Relaxed structures: amorphous Ta36Y34Hf30 oxide

A learned potential made each cell by melting and quenching, and DFT then relaxed it at 0 K.

A cell of the glass, with its volume free (Hf10O68Ta12Y12), relaxed in r2SCAN+rVV10:
102
Lattice="11.1781 0 0 0 11.1781 0 0 0 11.1781" pbc="T T T"
O 2.089 1.238 0.1
Ta 8.144 1.573 0.108
O 8.955 3.353 0.085
O 1.111 9.909 0.159
O 5.842 5.46 0.422
Hf 10.086 4.975 0.487
O 6.384 1.804 0.575
O 11.101 6.893 0.722
O 2.521 7.376 0.788
Y 9.044 8.056 0.911
O 4.783 10.008 0.896
Hf 1.743 3.271 0.964
O 6.939 8.553 1.354
Y 11.055 0.045 1.482
O 2.705 4.961 1.478
O 8.678 5.909 1.527
O 9.042 1.055 1.733
O 3.773 2.502 1.763
O 0.34 4.643 1.904
Ta 1.409 6.455 2.002
O 9.872 9.527 2.184
Y 6.884 5.023 2.335
Ta 5.401 8.98 2.321
O 0.906 1.956 2.354
O 1.088 8.184 3.057
O 7.542 3.072 3.194
O 5.751 6.994 3.184
O 6.212 10.23 3.429
Y 7.758 0.789 3.468
O 3.841 8.896 3.549
Ta 4.18 2.532 3.578
O 0.441 10.942 3.629
O 1.983 5.988 3.802
O 5.162 4.086 3.894
O 3.089 0.714 4.02
Hf 10.54 9.182 4.014
Ta 1.276 1.397 4.135
O 5.643 1.466 4.183
O 2.515 3.059 4.419
O 10.208 7.289 4.527
O 7.329 5.373 4.632
Hf 2.381 7.914 4.67
O 8.864 10.199 4.721
O 11.109 2.655 4.89
Y 4.563 10.508 4.964
Hf 6.982 3.402 5.096
Ta 5.886 6.613 5.053
O 8.554 1.929 5.308
Y 1.146 4.563 5.332
O 4.025 6.83 5.39
O 6.489 8.265 5.693
O 0.62 9.035 5.76
O 0.703 0.65 6.014
O 3.119 9.225 6.108
O 1.554 6.682 6.207
Ta 10.153 1.583 6.341
O 5.473 5.108 6.445
Ta 10.803 7.094 6.364
Hf 7.875 9.646 6.413
O 10.497 5.277 6.473
O 5.672 2.456 6.558
O 6.204 10.92 6.59
O 3.536 0.438 6.82
O 9.097 8.075 6.772
O 9.161 0.11 7.123
O 7.742 3.759 7.081
Hf 1.739 10.344 7.065
O 2.272 4.207 7.263
Y 3.366 6.137 7.471
Ta 5.102 0.889 7.674
O 10.695 2.678 7.737
Ta 5.98 3.946 7.932
O 7.411 6.367 8.213
O 11.018 7.471 8.261
O 0.072 10.664 8.395
O 7.844 9.47 8.497
O 1.986 1.41 8.669
Y 9.07 3.818 8.845
Hf 9.007 7.566 8.8
O 4.986 2.485 8.871
Hf 1.656 3.312 8.923
O 4.852 5.265 8.914
O 2.265 9.78 8.954
Hf 9.331 10.819 9.196
O 8.447 1.597 9.331
O 2.279 6.354 9.318
O 5.132 11.172 9.35
O 7.004 4.193 9.549
O 9.597 5.758 9.837
Ta 6.465 6.2 9.901
O 5.111 7.551 9.934
Ta 1.265 0.031 9.959
Y 1.038 7.989 10.144
O 9.915 8.91 10.136
O 3.028 3.535 10.405
O 7.669 7.599 10.414
Y 6.231 9.469 10.424
O 10.659 0.666 10.534
O 0.432 3.739 10.531
Y 4.365 1.621 10.89
Y 3.675 5.795 10.893
O 8.026 10.803 10.873

A cell of the glass, with its volume free (Hf10O65Ta12Y10), relaxed in r2SCAN+rVV10:
97
Lattice="10.7204 0 0 0 10.7204 0 0 0 10.7204" pbc="T T T"
O 6.101 1.078 0.14
O 3.022 0.142 0.395
O 8.45 9.86 0.376
O 3.663 4.62 0.509
O 0.613 4.657 0.545
Hf 6.475 5.597 0.537
O 6.952 7.603 0.643
Ta 2.499 8.789 0.592
Hf 6.517 9.55 0.627
O 4.372 8.64 0.793
O 8.509 5.534 0.851
Y 9.214 7.819 0.949
Hf 4.71 2.577 1.076
Ta 1.517 1.037 1.225
Ta 2.132 5.559 1.154
O 10.276 0.467 1.487
O 2.634 2.535 1.574
O 6.162 3.782 1.899
O 9.808 3.01 2.081
O 0.127 6.629 2.069
O 1.688 9.764 2.079
O 5.381 5.983 2.166
O 2.613 7.347 2.308
Hf 9.688 4.912 2.358
O 5.996 9.656 2.548
O 7.852 1.025 2.807
O 4.573 1.791 2.904
O 2.146 4.873 2.954
Y 4.723 7.983 3.024
Ta 9.579 1.474 3.119
O 8.62 8.289 3.075
O 1.062 1.392 3.187
Ta 6.184 4.729 3.611
O 8.088 4.903 3.601
Y 6.071 0.603 3.948
Y 2.792 2.811 3.873
Hf 1.197 6.574 3.855
O 6.153 6.678 4.22
Y 1.329 10.11 4.216
O 10.608 5.165 4.296
O 3.84 9.868 4.369
O 6.549 2.898 4.608
O 4.497 4.534 4.602
O 0.209 8.181 4.584
O 9.797 10.537 4.564
O 9.481 2.411 4.827
Ta 9.031 8.72 4.778
O 2.72 6.692 5.168
O 7.08 8.799 5.378
O 2.094 1.233 5.458
O 4.653 1.535 5.743
O 8.852 6.885 5.784
O 2.295 3.888 5.938
Y 9.262 4.403 5.86
Ta 6.803 6.814 5.997
O 7.15 0.698 6.065
O 7.003 4.906 6.065
Ta 3.622 10.63 6.094
Ta 3.538 5.367 6.183
O 2.054 9.482 6.298
Ta 6.163 2.693 6.461
Y 9.314 1.034 6.626
O 4.99 6.746 6.567
O 9.051 9.29 6.897
O 4.926 9.677 7.088
Hf 1.729 2.383 7.208
O 10.55 2.866 7.261
O 4.8 3.855 7.28
O 7.789 2.866 7.549
Hf 7.021 9.819 7.479
O 7.135 7.681 7.749
O 0.534 7.809 7.73
Ta 9.469 7.341 7.815
O 2.766 0.676 7.863
O 9.653 5.432 7.927
O 3.16 5.838 7.988
O 5.838 1.443 8.116
O 0.085 0.349 8.163
Hf 1.371 9.542 8.233
Y 4.722 7.666 8.597
O 8.164 0.347 8.694
O 2.025 3.634 8.726
Hf 3.986 4.305 9.172
O 3.061 9.029 9.246
Y 4.313 0.318 9.342
O 5.972 9.479 9.342
Ta 7.15 2.102 9.43
Y 10.573 3.787 9.425
O 9.203 7.737 9.539
O 5.286 5.932 9.657
O 4.044 2.427 9.882
O 8.946 2.299 10.048
Hf 9.84 0.31 10.121
O 6.372 3.701 10.064
O 0.692 9.546 10.297
O 0.711 1.728 10.374
O 2.06 7.02 10.61

A cell of the glass, with its volume free (Hf10O68Ta12Y12), relaxed in r2SCAN+rVV10:
102
Lattice="10.9684 0 0 0 10.9684 0 0 0 10.9684" pbc="T T T"
O 3.225 2.566 0.057
O 2.248 5.051 0.094
O 2.281 10.663 0.226
O 9.094 5.798 0.294
Y 0.389 6.276 0.438
O 9.455 0.352 0.463
O 6.739 7.197 0.565
O 1.158 8.364 0.717
O 8.417 3.067 0.799
Hf 1.409 3.33 0.838
Hf 10.367 9.599 0.811
Hf 7.487 1.238 0.945
O 4.867 4.92 0.921
O 5.688 2.034 1.192
O 6.481 10.404 1.353
Y 4.741 7.223 1.473
Ta 8.355 7.285 1.532
Y 4.394 0.149 1.561
O 0.182 4.601 1.948
O 2.648 6.775 2.233
O 8.764 9.087 2.219
O 0.906 1.954 2.326
Hf 4.765 3.456 2.322
O 10.281 7.043 2.37
O 2.623 3.852 2.563
O 8.083 5.687 2.616
Ta 1.957 8.542 2.578
O 3.653 9.25 2.562
O 0.361 9.781 2.697
O 8.033 0.95 2.825
O 3.687 1.701 2.916
Ta 9.736 4.907 3.156
O 6.608 8.037 3.238
Hf 7.239 10.142 3.289
Y 10.129 1.061 3.381
O 6.547 3.341 3.398
O 5.442 0.1 3.752
O 9.6 3.202 3.788
Ta 2.118 2.233 3.884
O 4.538 4.579 4.149
Y 2.532 5.592 4.139
O 1.524 7.859 4.286
Y 10.328 8.225 4.438
O 9.095 10.295 4.527
O 0.894 0.957 4.71
O 10.304 5.834 4.686
O 7.1 5.847 4.998
O 1.859 3.665 5.077
Ta 6.271 4.014 5.094
Ta 6.507 7.631 5.158
O 4.642 7.294 5.291
O 6.592 9.711 5.431
Ta 4.808 0.273 5.537
O 3.285 1.54 5.491
O 8.463 7.913 5.728
O 3.5 10.029 5.74
O 5.61 2.373 5.976
O 7.816 3.844 6.318
O 2.807 5.754 6.355
Hf 8.417 10.069 6.417
Y 9.087 5.659 6.528
Y 1.551 0.143 6.667
O 5.195 4.897 6.693
O 0.011 7.297 6.843
Y 3.562 3.357 6.855
O 10.49 9.701 6.868
O 8.067 0.817 7.243
Ta 4.449 6.616 7.23
O 6.218 7.434 7.219
O 5.392 0.162 7.441
O 10.892 4.662 7.433
O 10.935 1.356 7.603
Hf 1.382 6.089 7.732
Y 6.96 2.715 7.966
O 2.34 1.884 8.077
O 2.955 7.574 8.133
O 8.999 6.811 8.432
Ta 10.178 8.337 8.363
O 8.529 9.41 8.414
Hf 0.488 3.049 8.508
O 2.308 4.389 8.568
O 2.505 10.378 8.638
O 4.844 3.114 8.783
O 9.305 2.763 8.998
Y 9.538 0.522 9.062
O 4.86 6.002 9.077
Ta 5.935 10.696 9.163
O 7.439 4.619 9.287
Y 6.983 6.951 9.346
O 0.722 7.252 9.34
O 6.035 8.948 9.475
O 10.962 9.698 9.644
O 7.29 0.933 9.797
Ta 2.633 0.999 9.843
Hf 2.255 8.775 9.867
Hf 3.961 4.417 10.068
O 4.544 0.394 10.193
O 0.905 1.862 10.269
O 10.915 4.214 10.298
Ta 8.918 4.124 10.362
O 9.323 8.134 10.925
O 3.78 8.206 10.873

A cell of the glass, with its volume free (Hf10O68Ta12Y12), relaxed in r2SCAN+rVV10:
102
Lattice="10.9861 0 0 0 10.9861 0 0 0 10.9861" pbc="T T T"
O 2.758 3.583 0.039
Ta 6.97 3.934 0.036
O 8.135 5.383 0.101
Ta 7.604 9.379 0.11
O 10.755 5.5 0.229
Hf 10.098 1.124 0.36
Y 1.378 7.021 0.356
O 6.484 1.803 0.548
Y 4.14 2 0.565
Ta 1.85 10.409 0.583
O 5.198 4.356 0.685
O 3.549 6.466 0.65
O 10.423 2.932 1.135
O 0.622 0.567 1.587
O 0.838 8.892 1.594
O 3.425 10.603 1.657
O 7.657 3.632 1.843
O 6.259 7.001 1.828
O 9.349 7.668 1.87
O 7.128 9.386 1.936
O 8.774 0.966 1.998
Y 9.644 4.877 2.014
Ta 4.517 6.308 2.302
Ta 7.118 1.782 2.503
O 0.769 6.459 2.548
O 4.983 2.23 2.611
O 3.074 5.045 2.889
Ta 7.582 7.686 3.122
Ta 10.821 8.089 3.059
Y 5.018 9.854 3.057
O 3.938 7.788 3.237
Y 10.346 1.784 3.591
O 5.494 5.131 3.602
O 8.224 5.987 3.632
O 6.477 0.429 3.695
O 10.931 3.98 3.677
Hf 4.268 3.559 3.866
O 8.025 2.577 4.069
O 9.116 8.707 4.07
O 0.585 9.587 4.094
Hf 1.458 5.221 4.189
O 6.293 8.283 4.327
O 1.205 1.261 4.706
O 2.486 3.509 4.74
O 0.009 6.744 4.796
O 3.676 10.207 4.773
O 9.365 0.306 5.047
Y 7.216 4.535 5.029
Ta 1.856 10.432 5.232
O 5.479 3.018 5.31
O 2.899 6.25 5.63
Y 7.219 1.139 5.799
Y 4.117 8.133 5.935
Ta 9.116 9.606 5.896
O 9.176 4.648 6.14
O 1.934 8.875 6.231
Hf 1.535 2.602 6.313
O 0.984 4.711 6.373
O 9.099 7.641 6.422
O 7.454 9.992 6.43
Ta 10.207 6.18 6.458
O 5.796 5.387 6.628
O 3.479 2.241 6.79
O 10.53 2.385 6.783
O 7.287 3.212 6.95
O 1.503 0.359 7.007
O 5.731 1.162 7.44
Hf 5.23 3.234 7.41
O 10.332 9.892 7.389
Ta 2.291 5.867 7.46
O 0.599 6.928 7.57
O 5.726 8.008 7.553
O 8.652 1.147 7.86
Hf 9.05 3.324 7.881
O 3.608 4.559 7.995
O 3.16 7.476 7.952
O 3.546 10.111 8.102
Hf 10.709 0.82 8.162
Ta 6.308 6.312 8.181
O 8.148 6.062 8.27
Hf 3.269 1.042 8.41
Y 1.193 8.93 8.403
O 1.527 2.285 8.472
O 10.262 4.844 8.641
O 5.889 4.489 9.14
Y 6.899 0.991 9.259
O 4.71 2.224 9.379
Y 4.436 8.7 9.414
O 2.013 5.661 9.524
O 10.209 2.189 9.603
O 7.853 2.983 9.639
O 5.204 6.7 9.74
Hf 9.498 6.403 9.848
O 10.87 7.819 9.884
O 0.396 10.82 9.996
Hf 3.945 4.997 10.117
Y 0.745 3.751 10.16
O 8.032 7.896 10.153
O 6.051 10.009 10.28
O 2.811 0.662 10.41
O 2.405 8.886 10.43
O 8.623 10.831 10.524

A cell of the glass, with its volume free (Hf10O65Ta12Y10), relaxed in r2SCAN+rVV10:
97
Lattice="10.8023 0 0 0 10.8023 0 0 0 10.8023" pbc="T T T"
O 5.989 8.348 0.153
Ta 0.641 3.215 0.333
O 8.931 7.128 0.284
O 3.525 5.99 0.43
Hf 6.793 10.316 0.443
O 2.406 0.039 0.471
O 2.431 3.244 0.636
Hf 7.394 3.353 0.593
O 7.776 1.25 0.832
Y 3.92 1.642 1.042
Y 3.849 8.617 1.152
O 5.443 3.461 1.257
O 5.032 10.585 1.344
O 10.762 1.431 1.384
O 10.711 9.143 1.555
O 7.673 5.189 1.654
Y 7.489 7.449 1.736
O 10.765 4.278 1.834
Hf 4.414 5.021 1.971
Hf 1.349 10.765 2.115
O 5.092 6.945 2.383
O 7.474 9.783 2.474
O 8.311 3.04 2.631
O 2.22 8.924 2.6
Ta 9.248 4.967 2.773
Y 8.993 0.871 2.896
O 2.745 1.183 2.872
O 2.928 4.215 2.941
O 9.6 6.84 2.936
Hf 0.505 8.093 3.302
O 1.417 6.31 3.534
O 10.767 10.342 3.672
O 4.828 2.385 3.827
O 5.303 5.061 3.897
O 4.663 8.765 4.103
Y 6.72 3.354 4.237
Ta 1.613 4.559 4.205
O 7.211 1.053 4.315
O 10.484 4.241 4.305
O 6.961 7.83 4.299
Hf 6.422 9.901 4.334
O 8.108 5.121 4.382
Ta 5.345 6.899 4.507
Ta 3.473 1.602 4.778
O 1.781 2.629 4.905
O 2.372 10.72 4.997
O 4.709 0.027 5.204
O 1.214 8.551 5.18
O 9.669 1.137 5.277
O 3.582 7.217 5.554
Ta 3.421 9.227 5.704
Hf 0.452 10.708 5.706
O 2.369 4.875 5.91
Hf 9.422 4.945 5.934
O 10.609 6.522 6.016
O 7.969 3.089 6.125
O 7.497 10.008 6.084
Ta 8.007 1.122 6.24
O 5.703 6.218 6.322
O 3.766 2.334 6.632
O 10.151 9.377 6.685
O 6.213 1.415 7.07
Hf 3.741 5.747 7.119
Ta 0.6 7.859 7.088
O 1.196 0.966 7.207
O 4.693 9.124 7.152
O 2.1 9.267 7.25
O 10.361 3.806 7.269
Y 1.59 3.039 7.4
O 8.127 5.412 7.414
O 5.352 4.296 7.788
O 8.761 1.011 8.032
O 2.038 6.773 8.002
Y 8.494 9.323 8.122
Ta 5.128 2.379 8.213
Ta 6.535 5.873 8.32
O 6.997 7.751 8.392
Y 8.551 3.429 8.454
O 10.153 7.684 8.507
O 2.92 4.516 8.589
O 4.702 6.709 8.748
Ta 5.262 8.724 8.951
Y 2.122 10.775 9.052
O 6.282 10.305 9.219
O 3.887 1.539 9.352
O 6.559 2.541 9.529
O 0.154 10.026 9.501
O 0.756 2.062 9.579
O 7.136 4.943 9.815
Ta 2.208 5.922 9.844
O 3.63 9.07 9.758
O 0.691 4.867 10.089
Y 9.707 0.835 10.186
O 8.594 9.692 10.369
O 9.265 3.144 10.481
O 1.42 7.471 10.578
Hf 10.355 8.307 10.569

A cell of the glass, with its volume free (Hf10O68Ta12Y12), relaxed in r2SCAN+rVV10:
102
Lattice="10.9763 0 0 0 10.9763 0 0 0 10.9763" pbc="T T T"
O 2.83 2.196 0.088
O 3.701 8.006 0.107
O 7.742 8.919 0.117
Y 8.957 3.576 0.526
O 10.471 5.339 0.512
O 7.052 4.878 0.651
Y 1.23 3.937 0.758
O 5.579 1.924 0.853
O 2.147 6.142 0.89
Hf 1.785 0.39 0.987
O 10.648 10.686 1.11
Ta 4.189 3.121 1.33
O 7.17 0.112 1.607
O 2.499 9.676 1.64
O 9.66 8.273 1.686
O 7.001 7.083 1.825
Ta 2.665 7.807 1.756
O 0.817 1.956 1.952
Ta 5.383 0.445 2.318
O 3.519 1.197 2.284
O 9.184 2.285 2.294
O 2.752 3.786 2.479
O 5.178 4.31 2.529
Y 10.418 6.415 2.529
Y 7.74 9.135 2.46
O 8.712 4.978 2.613
Ta 6.797 5.328 2.722
Ta 10.281 0.695 2.778
O 1.092 7.775 2.813
O 5.468 9.598 2.899
O 3.849 7.281 3.078
O 0.961 10.956 3.525
O 5.752 1.409 3.793
O 0.004 4.625 3.773
O 9.237 10.423 3.774
Y 1.83 2.193 3.906
Hf 9.145 3.479 4.045
O 5.911 6.345 4.097
O 7.117 4.05 4.228
Y 3.863 5.221 4.206
O 10.601 1.933 4.466
Hf 5.142 8.274 4.481
O 3.291 9.631 4.534
O 9.894 7.458 4.575
O 7.267 8.453 4.566
Y 0.856 8.996 4.618
O 8.129 1.96 4.858
O 2.176 4.132 5.121
O 1.603 6.836 5.277
Hf 6.314 2.509 5.562
O 4.576 3.622 5.611
Hf 0.48 5.168 5.673
O 2.566 1.275 5.813
O 4.065 7.132 5.815
Ta 8.71 8.345 5.798
O 9.443 4.569 5.938
Y 9.253 0.597 6.038
O 5.24 9.56 6.133
Ta 3.446 10.581 6.12
O 4.991 1 6.342
O 10.283 9.459 6.295
O 1.974 9.355 6.737
O 7.804 9.853 6.718
Hf 2.981 3.314 6.953
O 8.287 6.921 6.955
Ta 2.568 7.108 6.995
O 7.375 1.285 7.078
O 0.905 3.809 7.092
O 7.001 3.816 7.13
Ta 6.197 10.818 7.415
Ta 8.305 5.079 7.509
O 3.138 5.408 7.6
O 0.671 6.595 7.604
O 10.496 1.089 7.772
O 3.946 10.446 8.173
O 2.064 1.92 8.327
Y 0.499 10.152 8.436
O 4.255 2.994 8.5
Hf 0.228 2.718 8.627
O 3.208 7.944 8.616
O 9.794 4.579 8.651
O 6.302 9.572 8.939
O 5.777 1.096 9.048
O 7.293 5.385 9.118
Hf 3.65 1.2 9.419
Y 6.211 3.387 9.436
Hf 10.944 6.131 9.527
Ta 4.546 9.033 9.65
O 9.497 10.292 9.646
O 1.476 4.818 9.689
O 5.544 7.276 9.802
Y 3.431 6.004 9.963
O 9.107 7.13 9.99
O 0.376 8.196 9.971
O 1.86 10.928 10.001
O 7.936 2.318 10.144
Y 7.38 0.227 10.391
O 10.815 2.709 10.549
Hf 7.209 6.783 10.727
Ta 9.725 8.849 10.846
O 4.517 10.553 10.793
O 4.446 4.302 10.866
